Relaxed structures: P4/mmm FeNi(101) on P63/mmc CrSb(0001)

3 cells of FeNi(101) on 2 of CrSb(0001), with [10-1] along [11-20]; the film is strained by −3.8% and −3.9% in the plane and +4.2% along its normal. The learned potential PET-MAD placed the film on the substrate, for up to three pairs of terminations. DFT then relaxed up to 6 Å on each side of the interface, with the rest of the substrate held and the rest of the film rigid, and the same atoms of each slab alone.

The interface (10 Cr, 18 Fe, 18 Ni and 10 Sb atoms), relaxed in r2SCAN+rVV10:
56
Lattice="4.1609 0 0 0 7.207 0 0 0 38.4" pbc="T T F"
Sb 2.08 1.201 6.769
Sb 0 4.805 6.769
Cr 0 0 8.144
Cr 2.08 3.604 8.144
Sb 0 2.402 9.519
Sb 2.08 6.006 9.519
Cr 0 0 10.894
Cr 2.08 3.604 10.894
Sb 2.08 1.201 12.27
Sb 0 4.805 12.27
Cr 0 0 13.645
Cr 2.08 3.604 13.645
Sb 4.159 2.402 15.035
Sb 2.083 5.998 15.024
Cr 2.076 3.613 16.417
Cr 0.008 7.198 16.393
Sb 2.095 1.187 17.778
Sb 4.153 4.822 17.853
Cr 0.014 0.051 19.068
Cr 2.069 3.537 19.073
Ni 0.081 4.845 20.496
Fe 2.141 1.26 20.919
Ni 0.065 2.449 20.924
Fe 2.153 6.015 21.047
Ni 0.069 0.02 21.34
Fe 2.178 3.685 21.471
Ni 2.64 0.049 23.229
Fe 0.599 1.286 23.243
Fe 0.542 3.659 23.207
Ni 2.681 2.419 23.31
Fe 0.574 6.024 23.267
Ni 2.655 4.884 23.361
Ni 1.271 0.049 25.341
Ni 1.277 2.45 25.346
Fe 3.355 1.242 25.372
Fe 3.366 3.65 25.363
Ni 1.269 4.85 25.368
Fe 3.353 6.063 25.387
Ni 4.066 0.044 27.444
Fe 1.986 1.245 27.444
Ni 4.066 2.446 27.444
Fe 1.986 3.647 27.444
Ni 4.066 4.848 27.444
Fe 1.986 6.05 27.444
Ni 2.681 0.044 29.57
Fe 0.601 1.245 29.57
Ni 2.681 2.446 29.57
Fe 0.601 3.647 29.57
Ni 2.681 4.848 29.57
Fe 0.601 6.05 29.57
Ni 1.296 0.044 31.697
Fe 3.376 1.245 31.697
Ni 1.296 2.446 31.697
Fe 3.376 3.647 31.697
Ni 1.296 4.848 31.697
Fe 3.376 6.05 31.697

The strained slab of P4/mmm FeNi(101) alone (18 Fe and 18 Ni atoms), relaxed in r2SCAN+rVV10:
36
Lattice="4.1609 0 0 0 7.207 0 0 0 24" pbc="T T F"
Fe 3.289 1.24 6.747
Fe 3.289 3.643 6.747
Fe 3.289 6.045 6.747
Ni 1.198 0.039 6.895
Ni 1.198 2.442 6.895
Ni 1.198 4.844 6.895
Ni 3.821 0.039 8.852
Fe 1.75 1.24 8.94
Ni 3.821 2.442 8.852
Fe 1.75 3.643 8.94
Ni 3.821 4.844 8.852
Fe 1.75 6.045 8.94
Ni 2.455 0.039 10.992
Fe 0.365 1.24 10.984
Ni 2.455 2.442 10.992
Fe 0.365 3.643 10.984
Ni 2.455 4.844 10.992
Fe 0.365 6.045 10.984
Ni 1.1 0.039 13.063
Fe 3.18 1.24 13.063
Ni 1.1 2.442 13.063
Fe 3.18 3.643 13.063
Ni 1.1 4.844 13.063
Fe 3.18 6.045 13.063
Ni 3.875 0.039 15.19
Fe 1.795 1.24 15.19
Ni 3.875 2.442 15.19
Fe 1.795 3.643 15.19
Ni 3.875 4.844 15.19
Fe 1.795 6.045 15.19
Ni 2.49 0.039 17.317
Fe 0.41 1.24 17.317
Ni 2.49 2.442 17.317
Fe 0.41 3.643 17.317
Ni 2.49 4.844 17.317
Fe 0.41 6.045 17.317
